Relaxed structures from a DFT study of a Si dangling bond (backed by two C and one N) near the interface of nitrided SiO2 on 4H-SiC(11-20)

They can include metastable forms and reference structures, such as a clean host or a free molecule. Learned potentials proposed many of the starting structures, and made any amorphous part.

A reaction's end (C68H4N12O60Si107), relaxed in HSE06:
251
Lattice="10.6618 0 0 0 10.0772 0 0.2082 1.0451 27.3764" pbc="T T T"
Si 2.632 0.168 0.615
C 2.722 2.129 0.581
Si 8.012 0.403 0.741
Si 0.949 2.881 0.656
Si 9.952 5.386 0.694
Si 6.198 7.814 0.728
C 6.302 9.688 0.718
Si 6.262 2.851 0.802
Si 4.59 5.282 0.798
Si 0.938 7.841 0.787
N 7.846 2.149 0.93
N 0.874 4.641 0.869
N 6.21 4.601 0.917
N 4.629 7.032 0.926
N 10.015 7.133 0.917
N 1.006 9.602 0.87
C 0.038 2.126 2.145
C 8.934 4.666 2.134
C 3.619 9.656 2.139
Si 0.075 0.236 2.184
Si 5.375 0.261 2.213
Si 3.58 2.741 2.215
Si 8.909 2.775 2.189
C 3.58 4.638 2.234
Si 1.817 5.271 2.216
Si 7.164 5.281 2.212
C 1.878 7.151 2.231
C 7.208 7.168 2.164
Si 3.649 7.749 2.221
Si 8.983 7.796 2.193
C 8.963 9.699 2.166
C 5.343 2.143 2.26
Si 2.719 0.216 3.719
Si 8.069 0.246 3.741
C 2.69 2.115 3.736
Si 0.916 2.749 3.731
Si 9.822 5.281 3.732
Si 6.3 7.796 3.74
C 0.938 9.684 3.75
C 6.287 9.688 3.737
C 8.062 2.148 3.76
Si 6.27 2.764 3.772
C 0.933 4.642 3.757
C 6.284 4.658 3.769
Si 4.495 5.272 3.771
C 4.52 7.172 3.776
C 9.833 7.182 3.758
Si 0.959 7.791 3.762
Si 0.059 0.238 5.288
Si 5.394 0.237 5.277
C 0.047 2.131 5.281
C 5.379 2.132 5.294
Si 3.598 2.748 5.28
Si 8.938 2.76 5.295
C 3.603 4.638 5.295
C 8.939 4.649 5.277
Si 1.827 5.271 5.29
Si 7.165 5.282 5.295
C 1.844 7.168 5.292
C 7.178 7.175 5.28
Si 3.621 7.794 5.296
Si 8.951 7.798 5.29
C 3.614 9.684 5.269
C 8.945 9.687 5.281
C 2.714 2.131 6.822
C 8.046 2.135 6.83
Si 0.939 2.755 6.818
Si 6.269 2.759 6.825
C 0.941 4.643 6.824
C 6.274 4.648 6.828
Si 4.497 5.275 6.827
Si 9.831 5.279 6.817
C 4.506 7.171 6.83
C 9.839 7.172 6.822
Si 0.952 7.795 6.822
Si 6.282 7.797 6.814
C 0.948 9.684 6.828
C 6.278 9.685 6.814
Si 2.722 10.315 6.815
Si 8.054 10.318 6.819
C 7.174 7.173 8.343
Si 5.388 10.319 8.346
C 5.379 2.135 8.352
C 10.712 2.131 8.355
Si 3.604 2.757 8.362
Si 8.937 2.756 8.365
C 3.607 4.646 8.359
C 8.939 4.645 8.354
Si 1.831 5.276 8.356
Si 7.166 5.28 8.357
C 1.843 7.17 8.35
Si 3.617 7.797 8.362
Si 8.949 7.795 8.352
C 3.611 9.686 8.356
C 8.945 9.685 8.355
Si 10.721 10.315 8.369
C 2.711 2.132 9.906
C 8.042 2.133 9.903
Si 0.932 2.751 9.895
Si 6.266 2.761 9.883
C 0.939 4.641 9.889
C 6.274 4.65 9.891
Si 4.5 5.279 9.889
Si 9.826 5.273 9.892
C 4.514 7.176 9.897
C 9.843 7.168 9.88
Si 0.958 7.793 9.882
Si 6.289 7.799 9.876
C 0.949 9.682 9.916
C 6.28 9.687 9.873
Si 2.724 10.314 9.901
Si 8.057 10.317 9.892
C 5.381 2.146 11.411
C 10.703 2.126 11.429
Si 3.593 2.763 11.447
C 8.925 4.638 11.434
C 3.62 4.655 11.423
Si 1.835 5.266 11.416
Si 7.153 5.284 11.426
C 1.855 7.172 11.401
C 7.183 7.18 11.402
Si 3.635 7.797 11.438
Si 8.968 7.798 11.412
C 3.614 9.694 11.444
C 8.943 9.689 11.43
Si 5.401 10.322 11.403
Si 8.92 2.744 11.451
Si 10.72 10.306 11.467
Si 9.846 5.282 12.941
C 9.895 7.168 12.937
C 6.298 9.691 12.94
C 2.665 2.143 13.025
C 8.019 2.125 13.026
Si 0.89 2.718 12.993
Si 6.25 2.769 12.963
C 0.931 4.622 12.958
C 6.267 4.659 13.002
Si 4.482 5.288 12.981
C 4.559 7.17 13.001
Si 1.001 7.787 12.953
Si 6.325 7.795 12.957
Si 2.708 10.336 12.989
Si 8.075 10.297 12.996
C 0.954 9.676 13.066
N 5.221 2.14 14.235
N 2.02 7.103 14.213
N 7.332 7.136 14.249
N 10.573 2.002 14.303
N 3.49 4.624 14.29
N 9.015 9.576 14.329
Si 1.883 5.371 14.386
Si 7.246 5.382 14.445
Si 8.942 7.815 14.41
Si 5.348 10.457 14.354
Si 8.994 2.766 14.516
Si 3.643 2.874 14.451
C 9.001 4.669 14.528
Si 3.591 7.821 14.46
C 3.652 9.687 14.462
Si 10.6 10.33 14.551
H 3.143 10.042 15.367
O 6.339 10.121 15.574
O 0.919 5.161 15.702
O 9.647 7.113 15.72
H 8.419 2.274 15.785
O 6.465 4.945 15.79
Si 9.983 5.506 15.894
O 4.167 7.326 15.894
O 3.151 2.528 15.982
O 0.438 9.914 16.075
O 4.156 4.683 17.104
Si 5.735 5.056 17.207
Si 6.377 10.018 17.155
Si 3.337 3.326 17.397
O 9.55 5.077 17.392
Si 4.624 7.597 17.416
O 5.117 9.121 17.606
O 7.746 9.334 17.599
O 5.827 6.569 17.748
Si 0.528 9.977 17.709
O 6.4 1.414 17.763
O 0.414 1.445 18.129
O 1.907 3.578 18.072
O 6.405 4.004 18.224
O 1.938 9.415 18.267
O 4.222 2.514 18.493
O 3.419 7.332 18.454
O 10.06 9.167 18.553
Si 5.828 2.574 18.697
Si 0.948 2.672 19.009
Si 9.873 5.031 18.971
Si 8.514 9.293 19.01
O 0.437 6.038 19.319
Si 2.737 8.497 19.338
O 10.314 3.542 19.413
O 7.895 8.033 19.803
O 8.618 5.503 19.887
O 8.254 10.598 19.943
O 3.935 9.299 20.061
O 6.306 2.345 20.205
O 1.796 2.191 20.292
O 1.786 7.894 20.502
Si 0.659 6.777 20.745
Si 8.434 6.865 20.763
Si 7.196 1.221 20.954
O 9.9 7.393 21.231
O 6.13 10.169 21.442
Si 4.552 9.784 21.466
O 3.729 1.04 21.82
Si 2.344 1.846 21.755
O 1.029 5.705 21.905
O 7.465 6.622 22.023
O 8.04 1.98 22.112
O 1.174 0.985 22.483
O 4.311 8.601 22.538
O 2.666 3.165 22.641
O 9.675 4.12 22.663
O 6.998 4.23 22.947
Si 8.315 3.283 23.041
Si 0.178 5.156 23.173
Si 6.841 5.808 23.291
O 5.307 6.324 23.552
Si 4.938 7.897 23.843
O 10.187 6.366 23.991
O 6.391 8.539 24.072
Si 1.019 10.854 24.077
Si 2.323 3.395 24.203
O 1.208 4.543 24.244
O 10.133 10.736 24.448
O 1.897 9.597 24.538
O 8.566 2.783 24.566
O 7.695 5.996 24.663
O 1.651 2.066 24.825
O 7.56 10.521 25.03
O 3.599 3.75 25.11
Si 9.1 6.664 25.125
O 3.998 8.236 25.129
O 8.884 8.261 25.062
Si 8.887 1.339 25.202
Si 7.43 8.935 25.213
Si 2.843 9.18 25.777
Si 4.043 3.994 26.64
O 9.537 6.132 26.59
O 6.906 8.405 26.638
O 3.386 10.493 26.627
O 9.159 1.333 26.788
H 0.418 3.618 26.795
O 1.887 8.375 26.805
O 5.592 3.474 26.851
O 4.115 5.618 26.867
H 5.971 11.078 27.204

A reaction's end (C68H4N12O60Si107), relaxed in HSE06:
251
Lattice="10.6618 0 0 0 10.0772 0 0.2082 1.0451 27.3764" pbc="T T T"
Si 2.633 0.169 0.615
C 2.723 2.13 0.581
Si 8.014 0.404 0.74
Si 0.95 2.882 0.655
Si 9.952 5.387 0.694
Si 6.199 7.815 0.728
C 6.303 9.689 0.718
Si 6.263 2.852 0.802
Si 4.591 5.283 0.798
Si 0.939 7.843 0.787
N 7.847 2.151 0.929
N 0.874 4.643 0.868
N 6.211 4.602 0.916
N 4.631 7.033 0.926
N 10.016 7.135 0.917
N 1.007 9.604 0.87
C 0.04 2.127 2.144
C 8.935 4.667 2.133
C 3.62 9.657 2.139
Si 0.076 0.237 2.184
Si 5.376 0.262 2.213
Si 3.581 2.742 2.215
Si 8.91 2.776 2.188
C 3.582 4.639 2.234
Si 1.818 5.271 2.215
Si 7.165 5.282 2.211
C 1.879 7.152 2.231
C 7.21 7.169 2.164
Si 3.65 7.75 2.221
Si 8.984 7.797 2.193
C 8.964 9.699 2.166
C 5.344 2.144 2.26
Si 2.72 0.216 3.718
Si 8.07 0.247 3.741
C 2.692 2.115 3.735
Si 0.918 2.75 3.73
Si 9.823 5.282 3.732
Si 6.302 7.796 3.74
C 0.94 9.685 3.749
C 6.288 9.689 3.737
C 8.063 2.149 3.758
Si 6.272 2.765 3.772
C 0.935 4.643 3.756
C 6.286 4.659 3.768
Si 4.496 5.272 3.771
C 4.521 7.173 3.776
C 9.834 7.182 3.758
Si 0.96 7.792 3.761
Si 0.061 0.238 5.288
Si 5.395 0.237 5.277
C 0.049 2.131 5.279
C 5.381 2.132 5.293
Si 3.6 2.748 5.279
Si 8.939 2.76 5.293
C 3.605 4.638 5.295
C 8.94 4.649 5.277
Si 1.829 5.271 5.289
Si 7.167 5.281 5.295
C 1.845 7.168 5.291
C 7.179 7.175 5.28
Si 3.623 7.795 5.295
Si 8.952 7.798 5.29
C 3.616 9.684 5.269
C 8.947 9.687 5.282
C 2.716 2.131 6.82
C 8.048 2.135 6.826
Si 0.941 2.755 6.816
Si 6.271 2.759 6.824
C 0.943 4.643 6.823
C 6.276 4.648 6.827
Si 4.499 5.274 6.827
Si 9.833 5.278 6.817
C 4.508 7.17 6.83
C 9.84 7.172 6.821
Si 0.954 7.795 6.821
Si 6.283 7.797 6.813
C 0.949 9.683 6.829
C 6.279 9.685 6.814
Si 2.724 10.315 6.815
Si 8.056 10.319 6.819
C 1.844 7.17 8.35
C 7.176 7.172 8.343
Si 5.389 10.319 8.346
C 5.381 2.134 8.351
C 10.714 2.131 8.352
Si 3.606 2.756 8.361
Si 8.938 2.755 8.362
C 3.608 4.645 8.358
C 8.941 4.645 8.354
Si 1.833 5.275 8.356
Si 7.168 5.278 8.357
Si 3.618 7.796 8.361
Si 8.95 7.794 8.35
C 3.612 9.686 8.356
C 8.947 9.683 8.358
Si 10.722 10.316 8.368
C 2.712 2.132 9.904
C 8.049 2.135 9.897
Si 0.933 2.751 9.894
Si 6.272 2.758 9.883
C 0.941 4.641 9.887
C 6.276 4.648 9.89
Si 4.502 5.277 9.889
Si 9.826 5.268 9.894
C 4.515 7.175 9.896
C 9.845 7.166 9.878
Si 0.96 7.792 9.882
Si 6.29 7.797 9.875
C 0.948 9.681 9.918
C 6.282 9.685 9.875
Si 2.723 10.315 9.9
Si 8.058 10.323 9.889
C 5.381 2.144 11.409
C 10.704 2.128 11.424
Si 3.596 2.762 11.444
C 8.926 4.639 11.434
C 3.621 4.654 11.422
Si 1.835 5.263 11.417
Si 7.155 5.276 11.428
C 1.856 7.171 11.399
C 7.184 7.176 11.401
Si 3.635 7.793 11.437
Si 8.968 7.788 11.404
C 3.609 9.69 11.445
C 8.953 9.68 11.439
Si 5.391 10.324 11.398
Si 8.918 2.745 11.467
Si 10.725 10.317 11.467
C 9.903 7.17 12.925
C 6.292 9.683 12.936
Si 8.033 10.345 12.92
C 2.671 2.145 13.017
C 8.024 2.124 13.006
Si 0.885 2.723 12.993
Si 6.267 2.76 12.963
C 0.932 4.625 12.956
C 6.268 4.652 13.001
Si 4.485 5.28 12.981
Si 9.836 5.252 12.96
C 4.559 7.165 13.001
Si 1.009 7.779 12.953
Si 6.323 7.785 12.953
Si 2.711 10.341 12.989
C 0.947 9.667 13.072
N 5.224 2.132 14.234
N 2.019 7.099 14.215
N 10.618 2.002 14.291
N 3.491 4.62 14.29
N 7.325 7.123 14.252
Si 3.646 2.87 14.449
Si 1.881 5.363 14.388
Si 8.947 7.713 14.394
N 8.982 9.575 14.388
Si 5.351 10.458 14.354
C 8.998 4.667 14.534
Si 7.254 5.349 14.451
Si 3.59 7.816 14.46
C 3.655 9.683 14.464
Si 10.686 10.39 14.564
Si 8.922 2.659 14.76
H 8.446 9.892 15.207
H 3.151 10.039 15.372
O 6.36 10.094 15.569
O 0.921 5.154 15.705
O 9.66 7.106 15.727
O 6.439 4.949 15.786
Si 9.978 5.478 15.894
O 4.162 7.322 15.895
O 3.157 2.527 15.983
O 0.426 9.909 16.088
O 4.144 4.692 17.108
Si 5.726 5.055 17.207
Si 6.359 10.023 17.162
Si 3.326 3.334 17.398
O 9.55 5.085 17.401
Si 4.616 7.589 17.417
O 5.107 9.116 17.601
O 7.748 9.352 17.583
Si 0.529 9.984 17.726
O 6.355 1.409 17.771
O 5.823 6.569 17.752
O 0.416 1.447 18.144
O 1.893 3.586 18.066
O 6.393 4.007 18.229
O 1.938 9.417 18.273
O 4.202 2.531 18.507
O 3.412 7.33 18.458
O 10.054 9.169 18.553
Si 5.809 2.583 18.704
Si 0.944 2.683 19.015
Si 9.87 5.036 18.977
Si 8.507 9.302 19.006
O 0.433 6.045 19.325
Si 2.737 8.496 19.345
O 10.312 3.55 19.428
O 7.887 8.039 19.792
O 8.614 5.51 19.891
O 8.244 10.605 19.935
O 3.939 9.297 20.062
O 6.295 2.35 20.209
O 1.799 2.204 20.294
O 1.783 7.902 20.508
Si 0.652 6.785 20.749
Si 8.428 6.875 20.76
Si 7.19 1.229 20.954
O 9.893 7.406 21.229
O 6.13 10.173 21.445
Si 4.552 9.788 21.468
O 3.728 1.043 21.817
Si 2.345 1.853 21.756
O 1.024 5.715 21.909
O 7.459 6.633 22.021
O 8.039 1.986 22.108
O 1.175 0.991 22.482
O 4.309 8.605 22.54
O 2.669 3.17 22.643
O 9.676 4.124 22.665
O 6.999 4.237 22.943
Si 8.315 3.289 23.04
Si 0.177 5.16 23.176
Si 6.84 5.815 23.288
O 5.305 6.327 23.551
Si 4.937 7.9 23.844
O 10.186 6.37 23.993
O 6.389 8.543 24.073
Si 1.018 10.859 24.077
Si 2.323 3.399 24.205
O 1.209 4.547 24.245
O 10.131 10.741 24.445
O 1.896 9.601 24.538
O 8.562 2.786 24.565
O 7.694 6.001 24.661
O 1.65 2.07 24.825
O 7.558 10.525 25.029
O 3.6 3.753 25.111
Si 9.098 6.668 25.126
O 3.996 8.239 25.13
O 8.884 8.266 25.062
Si 8.885 1.342 25.2
Si 7.429 8.938 25.213
Si 2.841 9.183 25.777
Si 4.045 3.995 26.64
O 9.535 6.134 26.591
O 6.906 8.406 26.637
O 3.386 10.495 26.627
O 9.159 1.335 26.786
H 0.42 3.619 26.794
O 1.886 8.377 26.805
O 5.594 3.475 26.85
O 4.116 5.62 26.867
H 5.972 11.08 27.204
